Relaxed structures: BeF2

One point defect at a time was put into BeF2: F vacancy; F interstitial. The perfect cell has 48 atoms. Its lattice was held, and the atoms relaxed.

BeF2 (P41212), relaxed in HSE06:
{"group": "P4_12_12", "cell": {"a": 4.843, "c": 6.687}, "sites": [["Be", "4a", 0.2025, 0.7975, 0.25], ["F", "8b", 0.0976, 0.2405, 0.8245]]}

BeF2 (P41212), relaxed in PBEsol:
{"group": "P4_12_12", "cell": {"a": 4.81, "c": 6.609}, "sites": [["Be", "4a", 0.1971, 0.1971, 0.5], ["F", "8b", 0.1088, 0.7618, 0.9315]]}

A neutral F vacancy in BeF2 (P41212), 48-atom cell, spin-polarized, relaxed in HSE06:
47
Lattice="4.843 4.843 6.687 -4.843 4.843 -6.687 -4.843 4.843 6.687" pbc="T T T"
F -5.911 7.633 -2.329
Be -1.427 1.497 -1.691
Be -1.401 6.365 -1.629
F -2.853 6.104 -1.163
F -5.301 5.955 -0.562
F -0.449 1.227 -0.53
F -0.442 6.176 -0.433
Be -3.861 5.785 -0.034
F -3.687 4.316 0.414
F -3.546 9.158 0.497
F -8.594 9.258 0.567
F -3.651 6.731 1.174
Be -3.382 8.17 1.678
Be -8.233 8.304 1.726
F -2.069 3.606 2.192
F -1.931 8.236 2.209
F -6.792 8.595 2.203
F -4.36 8.523 2.828
F 0.479 8.505 2.908
Be -0.936 3.812 3.208
Be -0.99 8.594 3.38
Be -5.79 8.785 3.365
F -1.051 5.228 3.821
F -1.291 10.034 3.846
F -5.88 10.233 3.909
F -6.118 7.803 4.516
F -1.204 7.625 4.564
F -6.122 12.667 4.564
Be -1.385 6.161 5.021
Be -1.426 11.091 4.961
F -2.844 5.984 5.515
F 1.972 6.09 5.495
F -2.872 11.067 5.523
F -0.433 5.854 6.197
Be -3.86 5.844 6.682
Be 1.032 5.752 6.677
Be -3.831 10.773 6.71
F -3.727 9.296 7.17
F 1.257 6.743 7.839
F -3.608 6.869 7.818
F -3.482 11.69 7.903
Be 1.355 8.212 8.304
Be -3.611 8.316 8.36
F -2.259 8.55 9.052
F 0.274 8.478 9.376
Be -1.093 8.765 10.041
F -1.112 10.237 10.506

A neutral F vacancy in BeF2 (P41212), 48-atom cell, spin-polarized, relaxed in PBEsol:
47
Lattice="4.8096 4.8096 6.6095 -4.8096 4.8096 -6.6095 -4.8096 4.8096 6.6095" pbc="T T T"
F -5.866 7.623 -2.265
Be -1.437 1.523 -1.674
Be -1.412 6.359 -1.607
F -2.886 6.086 -1.197
F -0.492 1.293 -0.47
F -5.321 5.862 -0.543
F -0.498 6.145 -0.375
Be -3.86 5.703 -0.052
F -3.65 4.217 0.343
F -3.515 9.02 0.465
F -8.611 9.151 0.533
F -3.646 6.605 1.193
Be -3.35 8.054 1.669
Be -8.178 8.239 1.708
F -1.983 3.589 2.117
F -6.721 8.583 2.118
F -1.885 8.104 2.181
F -4.307 8.445 2.83
F 0.51 8.452 2.928
Be -0.885 3.813 3.174
Be -5.751 8.762 3.316
Be -0.977 8.539 3.359
F -1.317 10.002 3.74
F -1.016 5.247 3.756
F -5.812 10.225 3.837
F -6.153 7.812 4.477
F -6.081 12.644 4.543
F -1.2 7.623 4.59
Be -1.451 11.028 4.891
Be -1.387 6.134 4.986
F -2.865 5.933 5.428
F 1.918 6.004 5.375
F -2.913 11.018 5.425
F -0.466 5.786 6.182
Be 1.024 5.661 6.598
Be -3.861 5.799 6.618
Be -3.835 10.688 6.638
F -3.723 9.188 7.04
F 1.309 6.633 7.77
F -3.533 6.78 7.781
F -3.443 11.569 7.853
Be 1.396 8.123 8.189
Be -3.551 8.253 8.266
F -2.18 8.544 8.904
F 0.341 8.41 9.286
Be -1.033 8.745 9.922
F -1.021 10.23 10.366

A neutral F vacancy in BeF2 (P41212), 48-atom cell, spin-polarized, relaxed in r2SCAN:
47
Lattice="4.6909 4.6909 6.3459 -4.6909 4.6909 -6.3459 -4.6909 4.6909 6.3459" pbc="T T T"
F -5.743 7.585 -2.07
Be -1.472 1.544 -1.577
Be -6.142 6.152 -1.637
Be -1.456 6.239 -1.547
F -2.933 5.926 -1.209
F -0.604 1.166 -0.357
F -5.307 5.749 -0.401
F -0.59 5.92 -0.308
Be -3.831 5.517 -0.015
F -3.637 4.019 0.312
F -3.505 8.709 0.362
F -8.345 8.786 0.419
F -3.486 6.357 1.24
Be -3.197 7.834 1.603
Be -7.884 7.937 1.627
F -1.803 3.444 1.929
F -1.706 7.977 1.984
F -6.411 8.254 1.965
F -4.06 8.28 2.813
F 0.633 8.255 2.868
Be -0.786 3.785 3.036
Be -0.866 8.421 3.205
Be -5.53 8.585 3.195
F -0.988 5.25 3.501
F -1.168 9.901 3.52
F -5.689 10.075 3.586
F -1.22 7.564 4.442
F -5.967 7.727 4.411
F -5.99 12.428 4.448
Be -1.435 6.065 4.752
F -2.929 5.837 5.099
F 1.742 5.94 5.125
F -2.945 10.752 5.113
F -0.597 5.651 5.982
Be 0.897 5.492 6.345
Be -3.82 5.571 6.343
Be -3.793 10.334 6.347
F -3.634 8.823 6.656
F -3.434 6.477 7.542
F 1.229 6.371 7.574
F -3.343 11.138 7.59
Be 1.409 7.868 7.907
Be -3.381 7.973 7.927
F -1.953 8.268 8.422
F 0.494 8.255 9.09
Be -0.947 8.582 9.547
F -1.043 10.082 9.895

A neutral F interstitial in BeF2 (P41212), 48-atom cell, spin-polarized, relaxed in HSE06:
49
Lattice="4.843 4.843 6.687 -4.843 4.843 -6.687 -4.843 4.843 6.687" pbc="T T T"
F -6.332 7.741 -2.424
Be -1.404 6.158 -1.722
F -2.86 5.897 -1.259
F -5.338 6.196 -0.71
F -0.454 5.858 -0.539
F -0.403 1.088 -0.431
Be -3.937 5.867 -0.155
F -4.053 4.423 0.433
F -8.388 9.136 0.484
F -3.784 9.36 0.685
F -3.583 6.85 0.98
Be -3.554 3.596 1.649
F -2.087 4.146 1.737
Be -3.413 8.225 1.664
F -1.942 8.365 2.114
F -6.762 8.238 2.224
F 0.204 3.613 2.52
F 0.476 8.389 2.767
F -4.333 8.314 2.9
Be -0.963 8.668 3.268
Be -5.78 8.578 3.374
F -1.111 10.151 3.693
F -5.938 10.065 3.769
Be -0.385 3.916 3.932
F -0.9 5.353 4.05
F -1.274 7.788 4.504
F -6.028 12.467 4.514
F -6.045 7.708 4.621
F 0.89 3.688 4.736
Be -1.508 11.137 4.817
Be -1.372 6.374 5.109
Be 3.398 6.281 5.165
F -2.922 10.842 5.351
F -2.836 6.065 5.501
F 1.975 6.247 5.757
F -0.475 6.256 6.367
Be -3.825 10.559 6.577
Be -3.773 5.744 6.688
Be 0.962 5.973 6.881
F -3.552 9.104 7.045
F -3.526 11.532 7.746
F -3.457 6.705 7.858
F 1.267 6.93 8.061
Be -3.397 8.185 8.265
Be -3.346 12.96 8.321
F -2.052 8.452 8.964
F 0.411 8.722 9.567
Be -1.047 8.713 10.119
F -1.334 10.112 10.697

A neutral F interstitial in BeF2 (P41212), 48-atom cell, spin-polarized, relaxed in PBEsol:
49
Lattice="4.8096 4.8096 6.6095 -4.8096 4.8096 -6.6095 -4.8096 4.8096 6.6095" pbc="T T T"
F -6.3 7.727 -2.388
Be -1.406 6.139 -1.711
F -2.88 5.866 -1.293
F -5.343 6.139 -0.669
F -0.485 5.798 -0.512
F -0.46 1.081 -0.377
Be -3.923 5.797 -0.157
F -4.016 4.324 0.392
F -8.353 9.02 0.439
F -3.78 9.242 0.643
F -3.555 6.738 1.011
F -2.037 4.051 1.643
Be -3.484 3.541 1.656
Be -3.367 8.132 1.651
F -1.88 8.297 2.048
F -6.659 8.176 2.155
F 0.274 3.621 2.516
F 0.522 8.303 2.775
F -4.251 8.263 2.914
Be -0.928 8.622 3.226
Be -5.718 8.549 3.334
F -1.066 10.125 3.597
F -5.881 10.055 3.672
Be -0.364 3.932 3.912
F -0.903 5.371 3.968
F -1.288 7.795 4.492
F -5.987 12.433 4.505
F -6.02 7.72 4.606
Be -1.509 11.075 4.74
F 0.882 3.717 4.77
Be -1.405 6.356 5.05
Be 3.339 6.279 5.119
F -2.943 10.76 5.227
F -2.882 6.035 5.399
F 1.899 6.25 5.683
F -0.544 6.193 6.334
Be -3.806 10.449 6.48
Be -3.781 5.681 6.613
Be 0.909 5.918 6.817
F -3.516 8.977 6.9
F -3.466 11.39 7.67
F -3.421 6.605 7.807
F 1.211 6.822 8.041
Be -3.334 8.104 8.158
Be -3.296 12.835 8.218
F -1.971 8.388 8.819
F 0.463 8.71 9.498
Be -1.011 8.693 10.007
F -1.342 10.106 10.541

A neutral F interstitial in BeF2 (P41212), 48-atom cell, spin-polarized, relaxed in r2SCAN:
49
Lattice="4.6909 4.6909 6.3459 -4.6909 4.6909 -6.3459 -4.6909 4.6909 6.3459" pbc="T T T"
F -6.202 7.658 -2.287
Be -1.404 6.022 -1.649
F -2.892 5.721 -1.333
F -5.315 6.003 -0.606
F -0.549 5.606 -0.432
F -0.536 1.004 -0.294
Be -3.893 5.599 -0.166
F -3.972 4.12 0.329
F -8.139 8.662 0.321
F -3.749 8.96 0.654
F -3.461 6.474 1.027
F -1.909 3.921 1.472
Be -3.364 3.452 1.615
Be -3.233 7.87 1.625
F -1.73 8.057 1.9
F -6.362 7.925 2.011
F 0.309 3.535 2.379
F 0.627 8.1 2.721
F -4.024 8.031 2.94
Be -0.831 8.465 3.088
Be -5.507 8.369 3.226
F -5.687 9.888 3.448
F -0.996 9.983 3.351
Be -0.347 3.915 3.73
F -0.815 5.369 3.762
F -1.265 7.734 4.385
F -5.828 12.21 4.407
F -5.911 7.637 4.523
Be -1.533 10.868 4.502
F 0.888 3.65 4.598
Be -1.422 6.276 4.858
F -2.975 10.51 4.902
Be 3.175 6.184 4.955
F -2.902 5.894 5.088
F 1.731 6.15 5.479
F -0.661 6.038 6.191
Be -3.74 10.106 6.187
Be -3.724 5.453 6.324
F -3.4 8.618 6.486
Be 0.797 5.761 6.635
F -3.322 10.964 7.411
F -3.293 6.31 7.54
Be -3.185 7.82 7.782
F 1.16 6.61 7.872
Be -3.131 12.43 7.878
F -1.822 8.149 8.403
F 0.544 8.619 9.2
Be -0.948 8.553 9.622
F -1.378 9.963 10.065
